Relaxed surfaces of La3As5O12 (R3)

Miller indices refer to the conventional cell with roughly a = 15.6 Å, c = 9.5 Å. A slab's termination, or an adsorbate's site, needn't be the most stable one. Unless it was free, the lattice is the bulk crystal's, which may come from another functional.

A (11-20) slab (20 As, 12 La and 48 O atoms), relaxed in r2SCAN with the first 36 atoms held:
80
Lattice="9.5143 0 0 3.2311 9.0435 0 0 0 31.2366" pbc="T T F"
La 4.924 3.618 12.222
As 1.893 1.7 12.301
La 7.943 5.938 12.322
O 8.486 8.349 12.8
O 2.115 3.555 12.852
O 7.213 3.671 12.93
As 4.553 0.142 14.185
O 5.375 1.697 14.227
As 8.097 2.882 14.196
O 9.355 4.367 14.28
As 1.648 4.612 14.263
O 4.519 4.887 14.327
O 6.786 6.347 14.41
As 5.08 6.509 14.804
O 7.232 3.498 15.579
O 2.142 3.545 15.657
O 8.698 8.245 15.719
La 4.905 3.319 16.073
As 10.489 7.976 16.239
As 1.783 1.739 16.292
La 7.996 5.614 16.391
O 3.489 1.436 16.485
O 10.293 6.224 16.493
O 5.375 6.032 16.604
O 1.418 2.343 17.876
O 10.17 8.538 17.874
As 8.141 2.259 17.974
La 4.575 0.038 18.084
O 6.143 2.359 18.226
O 8.575 3.953 18.17
La 1.758 4.749 18.246
O 5.375 8.495 18.151
O 4.038 3.93 18.264
O 3.114 6.869 18.266
As 4.873 6.826 18.389
O 7.715 6.725 18.484
O 3.605 8.339 7.715
O 2.239 3.304 8.148
As 3.999 3.139 8.428
La 11.193 8.125 8.4
O 9.943 5.972 8.583
La 1.475 1.017 8.659
O 3.926 1.359 8.72
As 8.244 5.531 8.878
O 8.46 1.484 8.995
O 7.867 6.837 10.014
O 3.907 3.864 10.077
As 4.977 6.756 10.126
O 8.543 4.257 10.196
La 11.126 4.551 10.178
O 2.98 6.852 10.41
O 5.411 8.433 10.389
La 4.826 0.162 10.545
O 6.252 2.247 10.482
As 7.989 2.189 10.531
O 10.457 8.51 10.631
O 1.327 2.205 10.743
O 5.513 5.974 11.622
As 11.402 7.575 11.784
O 10.389 6.138 11.922
O 3.593 1.552 12.001
As 5.037 3.175 19.508
O 8.612 1.592 19.632
O 4.082 1.725 19.733
La 1.733 1.352 20.02
O 9.661 5.906 20.076
La 11.184 7.992 20.088
As 7.884 6.344 20.192
O 1.634 3.709 20.39
O 8.209 8.116 20.519
O 3.886 8.339 20.857
O 2.323 6.087 21.373
As 10.591 4.949 21.533
As 8.227 1.964 21.592
O 7.44 0.488 21.796
O 2.67 0.283 22.108
O 9.882 1.525 22.184
As 7.746 8.647 22.396
As 4.247 8.772 22.511
O 7.504 7.116 22.909

A (11-20) slab (20 As, 12 La and 48 O atoms), relaxed in r2SCAN with the first 34 atoms held:
80
Lattice="9.5143 0 0 3.2311 9.0435 0 0 0 30.3836" pbc="T T F"
La 4.924 3.618 12.222
As 1.893 1.7 12.301
La 7.943 5.938 12.322
O 8.486 8.349 12.8
O 2.115 3.555 12.852
O 7.213 3.671 12.93
As 4.553 0.142 14.185
O 5.375 1.697 14.227
As 8.097 2.882 14.196
O 9.355 4.367 14.28
As 1.648 4.612 14.263
O 4.519 4.887 14.327
O 6.786 6.347 14.41
As 5.08 6.509 14.804
O 7.232 3.498 15.579
O 2.142 3.545 15.657
O 8.698 8.245 15.719
La 4.905 3.319 16.073
As 10.489 7.976 16.239
As 1.783 1.739 16.292
La 7.996 5.614 16.391
O 3.489 1.436 16.485
O 10.293 6.224 16.493
O 5.375 6.032 16.604
O 1.418 2.343 17.876
O 10.17 8.538 17.874
As 8.141 2.259 17.974
La 4.575 0.038 18.084
O 6.143 2.359 18.226
O 8.575 3.953 18.17
La 1.758 4.749 18.246
O 5.375 8.495 18.151
O 4.038 3.93 18.264
O 3.114 6.869 18.266
O 3.907 8.492 7.626
O 8.965 8.275 8.18
O 2.298 3.31 8.266
La 11.406 8.154 8.314
As 4.085 3.281 8.421
As 8.532 6.571 8.428
O 10.248 6.032 8.587
La 1.772 0.948 8.701
O 4.174 1.551 8.769
O 8.742 1.626 8.843
O 4.052 3.985 10.084
As 5.082 6.699 10.135
O 8.056 6.836 10.142
As 8.389 2.472 10.242
La 11.164 4.633 10.159
O 8.672 4.115 10.328
La 5.155 0.148 10.408
O 3.16 6.764 10.432
O 5.496 8.374 10.445
O 10.752 8.507 10.607
O 6.834 2.124 10.759
O 10.226 2.101 10.912
O 3.409 1.708 11.551
O 5.584 5.902 11.655
As 11.599 7.552 11.791
O 10.513 6.166 11.951
O 7.79 6.694 18.427
As 4.874 6.834 18.398
As 5.02 3.153 19.509
O 8.605 1.583 19.558
O 4.062 1.696 19.735
As 7.892 6.065 20.035
O 9.709 6.022 20.092
La 11.359 8.058 20.103
La 1.676 1.436 20.204
O 1.781 3.861 20.441
O 7.697 7.797 20.678
O 4.213 8.164 20.77
As 8.061 2.053 21.506
As 10.64 5.031 21.588
O 2.329 6.222 21.559
O 7.33 0.505 21.653
O 9.685 1.801 21.97
O 2.764 0.339 22.348
As 4.708 7.994 22.436
As 7.22 8.033 22.427

A (3-1-21) slab (30 As, 18 La and 72 O atoms), relaxed in r2SCAN with the first 40 atoms held:
120
Lattice="9.5143 0 0 -0.0895 15.6276 0 0 0 28.5375" pbc="T T F"
O 1.253 15.472 12.31
As 7.925 15.431 12.443
O 6.166 15.455 12.571
La 8.047 3.998 12.712
As 7.695 7.693 12.773
La 7.853 11.437 12.778
O 5.283 4.008 13.185
O 0.86 4.088 13.229
O 0.793 11.396 13.208
O 5.411 11.666 13.336
O 8.517 6.323 13.508
O 8.427 14.101 13.478
O 8.516 1.379 13.599
La 1.623 1.848 13.575
O 8.397 9.107 13.56
O 3.708 14.201 13.74
O 3.92 1.268 13.79
La 1.344 13.625 13.827
As 1.725 5.309 14.125
As 1.768 10.228 14.133
O 2.982 3.979 14.789
As 4.789 3.774 14.925
O 2.911 11.54 14.856
As 4.027 15.501 14.88
O 7.661 3.503 15.006
As 4.91 11.752 15.026
As 5.034 7.276 15.182
O 7.701 11.728 15.153
As 8.222 1.859 15.397
O 6.733 7.55 15.392
O 2.236 15.526 15.465
O 0.841 5.252 15.615
O 5.256 5.393 15.625
O 0.807 10.157 15.603
O 0.413 2.195 15.659
O 5.344 10.184 15.696
O 0.258 13.205 15.909
La 8.041 9.456 16.026
La 8.066 5.651 16.203
As 8.066 13.038 16.227
O 5.84 5.262 7.582
As 5.378 6.951 7.913
La 4.87 3.257 8.215
O 7.071 7.464 8.169
La 4.476 11.672 8.429
O 7.382 3.113 8.564
O 6.998 11.697 8.558
O 2.116 11.455 8.696
O 2.571 3.135 8.785
La 8.093 5.382 8.943
As 3.992 15.464 8.891
O 5.2 9.539 9.103
O 4.822 13.931 9.097
O 5.251 1.093 9.219
O 0.497 6.622 9.224
La 7.727 9.447 9.268
O 0.744 9.232 9.465
As 7.995 12.839 9.474
O 4.878 6.703 9.623
As 8.29 2.127 9.72
As 1.42 10.875 10.149
O 9.464 3.5 10.247
O 9.135 11.485 10.181
As 1.994 3.77 10.294
O 4.793 4.036 10.329
As 0.881 7.7 10.497
O 4.401 11.4 10.664
O 3.421 15.505 10.655
As 1.685 14.776 10.764
As 4.916 9.7 10.888
O 6.94 5.408 10.966
O 7.113 12.967 10.978
O 7.251 2.352 11.136
As 5.169 5.629 11.059
O 8.655 7.884 11.105
O 6.635 9.941 11.262
O 2.493 2.503 11.414
O 2.233 13.269 11.416
La 4.943 1.905 11.688
La 4.802 13.49 11.741
O 4.515 7.574 16.853
As 1.633 7.632 17.02
La 1.636 3.6 17.118
O 9.426 7.619 17.089
La 1.692 11.711 17.134
As 1.224 15.528 17.086
O 8.512 11.922 17.738
O 8.815 3.761 17.764
O 2.126 1.232 17.926
O 3.931 11.995 17.959
O 1.978 14.161 17.961
O 3.9 3.362 18.088
O 2.044 9.143 18.077
As 5.2 2.119 18.165
O 2.095 6.163 18.167
O 7.142 9.146 18.214
La 4.797 9.623 18.205
O 7.152 6.283 18.283
La 4.817 5.728 18.478
As 4.819 13.432 18.48
O 6.4 3.398 18.719
O 8.507 1.357 19.042
O 6.251 12.404 19.122
As 8.131 3.234 19.251
As 7.239 7.741 19.336
As 7.975 12.353 19.399
O 8.669 14.127 19.372
O 1.313 11.399 19.544
O 1.443 3.884 19.614
O 5.486 7.726 19.627
O 4.746 1.485 19.729
As 1.804 9.678 19.938
As 1.79 5.614 20.001
O 4.045 13.723 20.026
La 2.609 1.955 20.062
O 3.45 9.905 20.19
La 1.867 13.579 20.173
As 8.664 0.111 20.325
O 3.438 5.407 20.378
O 0.922 0.156 20.589

A (10-11) slab (20 As, 12 La and 48 O atoms), relaxed in r2SCAN with the first 37 atoms held:
80
Lattice="9.5143 0 0 -3.1416 8.9806 0 0 0 31.5494" pbc="T T F"
As 5.014 3.676 12.049
O 0.93 7.553 12.026
O 0.949 5.178 13.21
As 1.858 2.485 13.346
La -1.378 4.661 13.304
O 5.373 5.134 13.29
O 3.072 6.738 13.307
O 2.359 0.796 13.445
O 4.649 2.612 13.368
As 4.879 6.875 13.51
O -0.141 2.317 13.559
La 4.801 0.24 13.679
O 7.255 0.669 13.716
O -1.764 6.959 13.78
As 8.23 1.605 14.876
O 7.269 3.075 14.935
O 2.292 3.168 14.908
O 0.503 7.622 15.084
La 1.713 5.541 15.448
As -1.203 7.363 15.421
La 4.989 3.504 15.634
O -0.908 5.569 15.916
O 5.345 1.041 16.002
O 4.01 5.761 16.026
As 4.643 0.265 17.422
As 4.206 6.862 17.411
O 2.415 7.447 17.381
O 3.681 2.884 17.544
O 1.432 4.293 17.461
As -1.41 4.426 17.5
O 6.345 4.554 17.475
As 1.982 2.677 17.82
O 3.887 5.732 18.72
O 5.465 1.011 18.787
O -0.908 5.472 18.823
La 1.523 5.824 19.295
La 5.014 3.711 19.437
La -1.348 8.179 8.09
O 1.006 1.328 8.243
O -0.593 5.998 8.488
As 1.096 2.394 9.635
As -1.485 4.926 9.555
O 6.663 7.425 9.559
O 4.331 8.664 9.651
O -0.572 3.218 9.769
O -0.028 8.877 9.864
As 4.981 7.138 10.002
As 1.602 8.408 10.312
O 0.632 1.17 10.867
O -1.081 5.677 11.113
O 5.33 0.76 11.218
La 7.816 1.328 11.338
La -1.57 8.141 11.749
O 6.705 3.363 11.812
O 5.358 7.55 11.873
As 1.873 5.991 12.035
As 8.144 1.653 19.708
O 2.184 3.215 19.676
O 7.38 3.206 19.8
O 0.422 7.847 19.763
As -1.264 8.349 19.832
O 7.276 0.798 20.945
O 2.43 0.838 20.951
As 4.923 7.049 21.048
O 0.001 2.089 21.067
O -1.866 7.366 21.088
O 5.542 5.391 21.181
O 3.01 6.725 21.18
La 4.912 0.18 21.323
As 1.759 2.447 21.263
La -1.557 5.061 21.337
O 4.824 2.601 21.581
O 0.839 5.2 21.555
As 1.996 6.067 22.661
O 5.062 7.723 22.664
O 7.271 3.331 22.869
O 1.155 7.523 22.906
La 8.185 0.968 23.038
As 5.556 2.899 23.193
O 5.965 1.157 23.462

A (10-10) slab (30 As, 18 La and 72 O atoms), relaxed in r2SCAN with the first 44 atoms held:
120
Lattice="9.6034 0 0 0 15.5185 0 0 0 28.4906" pbc="T T F"
As 7.838 5.242 11.711
O 1.858 0.147 12.314
As 4.867 15.441 12.3
La 4.776 3.821 12.356
As 4.897 7.759 12.539
La 5.064 11.742 12.597
O 6.607 15.483 12.551
O 7.489 3.963 13.05
O 2.526 4.221 13.063
O 2.683 11.372 13.086
O 7.516 11.762 13.161
O 4.315 14.055 13.242
O 4.059 6.348 13.335
O 4.059 9.154 13.364
O 4.288 1.455 13.476
La 1.862 13.577 13.541
As 2.237 9.788 13.633
O 9.085 14.186 13.617
O 8.929 1.316 13.693
La 1.575 2.128 13.701
As 2.237 5.798 13.75
O 0.205 11.647 14.743
As 8.64 15.451 14.715
O 5.059 3.611 14.764
O 0.205 3.907 14.804
As 8.068 11.885 14.832
As 8.068 3.711 14.966
O 5.059 11.76 15.019
As 7.838 8.3 15.133
O 6.123 7.823 15.151
As 4.637 1.976 15.253
O 2.526 9.982 15.342
O 0.858 0.017 15.4
O 2.683 5.479 15.395
O 7.489 10.1 15.571
O 2.922 2.23 15.658
O 7.516 5.22 15.695
O 2.922 13.225 15.769
La 5.064 5.718 15.959
La 4.776 9.569 16.042
As 4.637 13.001 16.191
As 1.666 7.682 16.78
O 8.26 7.907 16.794
La 1.575 11.58 16.835
As 8.02 7.74 7.864
O 0.195 7.512 7.976
O 5.365 7.967 8.124
La 8.274 3.871 8.315
La 8.209 11.752 8.28
O 5.831 3.806 8.384
O 1.003 3.868 8.519
O 5.776 11.786 8.507
O 7.571 6.216 8.627
O 2.38 8.838 8.721
As 8.936 15.494 8.653
O 0.836 12.095 8.767
O 7.984 1.443 8.883
O 7.927 14.067 8.879
O 2.414 6.126 8.96
O 7.822 9.196 9.071
As 4.795 2.621 9.154
La 5.032 6.122 9.161
La 4.508 9.638 9.205
As 1.362 7.653 9.371
As 4.871 13.063 9.363
As 1.806 4.609 9.839
O 3.597 3.911 9.944
O 3.58 11.96 10.145
As 1.541 11.633 10.293
O 8.269 4.004 10.534
O 8.31 11.295 10.471
O 9.416 15.48 10.477
As 1.524 0.751 10.723
O 5.652 2.383 10.683
O 5.849 13.159 10.839
O 4.177 7.74 10.942
As 7.772 9.651 10.908
O 6.075 9.991 11.094
O 0.832 2.251 11.287
O 6.148 5.446 11.273
O 1.025 12.961 11.304
La 7.955 1.81 11.527
La 8.18 13.488 11.537
La 1.743 3.804 16.984
O 3.382 7.756 16.961
As 1.899 15.428 16.991
O 4.161 11.683 17.483
O 4.3 4.106 17.617
O 9.057 3.651 17.703
O 1.222 1.331 17.853
O 1.275 6.232 17.88
O 1.097 9.139 17.933
O 8.934 12.003 17.892
O 1.121 14.093 17.859
As 7.669 13.295 18.138
La 8.263 5.891 18.217
O 5.623 9.084 18.237
La 8 9.783 18.349
As 7.967 2.448 18.428
O 5.655 6.216 18.38
O 6.459 11.983 18.71
O 6.77 3.934 18.89
As 5.088 4.507 19.1
O 2.104 11.272 19.231
As 4.698 11.985 19.219
O 4.175 13.684 19.214
As 5.627 7.802 19.447
O 1.925 3.994 19.45
O 7.359 7.792 19.628
As 1.525 9.661 19.721
O 8.175 13.804 19.704
O 3.692 0.893 19.818
As 1.643 5.719 19.809
O 8.771 2.151 19.909
La 0.684 13.082 19.949
La 1.432 1.709 20.066
O 9.544 10.21 20.139
O 9.6 5.757 20.162
As 3.813 14.935 20.659
O 2.015 14.752 20.848

A (4-3-11) slab (30 As, 18 La and 72 O atoms), relaxed in r2SCAN with the first 52 atoms held:
120
Lattice="11.012 0 0 5.3513 17.4474 0 0 0 27.8242" pbc="T T F"
As 2.561 1.753 11.707
As 8.177 1.638 12.113
O 10.019 5.801 12.063
O 4.54 6.257 12.282
As 13.226 10.241 12.383
O 7.211 14.685 12.351
O 12.492 14.8 12.467
As 11.096 16.156 12.525
O 9.216 2.965 12.635
O 3.784 3.06 12.638
O 12.215 11.694 12.571
As 5.762 7.444 12.655
La 5.541 16.529 12.733
O 11.988 4.095 12.758
O 6.275 3.788 13.042
La 10.828 7.847 12.966
O 9.106 12.739 12.979
O 1.647 1.104 13.07
O 9.526 9.852 13.055
La 8.248 5.055 13.65
As 13.627 13.976 13.633
As 8.298 14.157 13.636
La 2.772 5.462 13.672
As 5.076 2.934 14.003
O 12.667 9.467 14.007
O 9.756 0.506 14.12
O 6.466 6.699 14.053
La 11.019 2.532 14.335
La 10.707 11.435 14.392
O 14.457 15.423 14.37
O 11.9 6.555 14.661
O 3.678 7.52 14.768
O 9.134 7.479 14.77
As 5.762 11.873 14.795
O 4.423 4.304 14.933
O 7.005 13.284 14.914
O 6.538 16.242 14.923
O 12.469 13.537 14.972
O 10.094 4.667 15.129
As 13.955 17.144 15.131
As 7.99 8.751 15.182
O 4.435 12.799 15.538
As 13.605 8.636 15.588
O 7.288 4.236 15.826
O 9.968 13.255 15.756
O 1.558 4.351 15.942
As 7.643 17.239 15.857
O 1.28 1.245 16.046
As 11.173 5.707 16
O 3.632 9.964 16.11
O 9.212 10.058 16.113
As 11.191 14.442 16.13
As 10.967 15.411 7.887
O 12.045 16.796 8.214
As 13.587 11.986 8.488
O 9.48 16.15 8.631
O 15.13 17.054 8.829
O 5.671 2.865 8.85
As 7.432 3.162 8.925
O 13.87 10.342 8.972
O 12.419 7.301 9.071
La 11.665 9.521 9.233
O 11.928 11.875 9.174
O 11.575 14.514 9.28
La 5.33 0.637 9.564
O 7.306 4.738 9.609
O 6.159 13.99 9.621
O 14.346 13.177 9.737
As 10.566 0.785 9.761
O 3.332 5.36 9.818
La 13.646 15.683 9.951
As 2.726 6.958 10.132
La 7.819 15.531 10.198
As 8.705 6.607 10.547
O 9.755 10.865 10.513
O 6.245 17.268 10.48
O 7.387 2.201 10.563
As 5.001 13.332 10.727
La 5.252 4.467 10.784
O 9.27 8.259 10.884
La 10.925 12.996 11
O 11.918 16.966 11.198
O 3.663 0.471 11.3
O 9.459 0.531 11.319
As 11.467 4.874 11.305
O 12.133 9.245 11.442
O 15.397 14.87 11.411
O 12.53 6.329 11.613
O 7.293 6.485 11.579
As 8.637 10.083 11.561
O 9.963 15.179 11.61
O 6.453 11.105 16.188
La 5.513 6.148 16.271
O 9.286 2.392 16.437
O 7.08 8.068 16.546
O 11.685 10.73 16.543
La 5.272 14.757 16.561
O 14.942 16.907 16.581
As 8.656 3.942 16.822
La 13.563 12.119 17.128
La 8.259 12.457 17.401
As 2.344 3.733 17.504
As 10.456 9.846 17.495
O 12.004 13.797 17.485
O 6.97 16.745 17.545
La 5.396 9.663 17.748
O 9.172 14.941 17.684
La 10.918 1.114 17.836
O 4.325 7.46 17.929
O 11.876 3.11 18.231
O 2.467 5.377 18.2
O 4.237 13.506 18.245
O 5.167 5.012 18.255
O 6.81 14.269 18.334
O 9.772 11.106 18.447
As 7.972 15.523 18.72
O 3.802 11.035 18.89
O 6.351 11.573 18.85
As 4.003 6.047 19.019
As 4.882 12.366 19.493
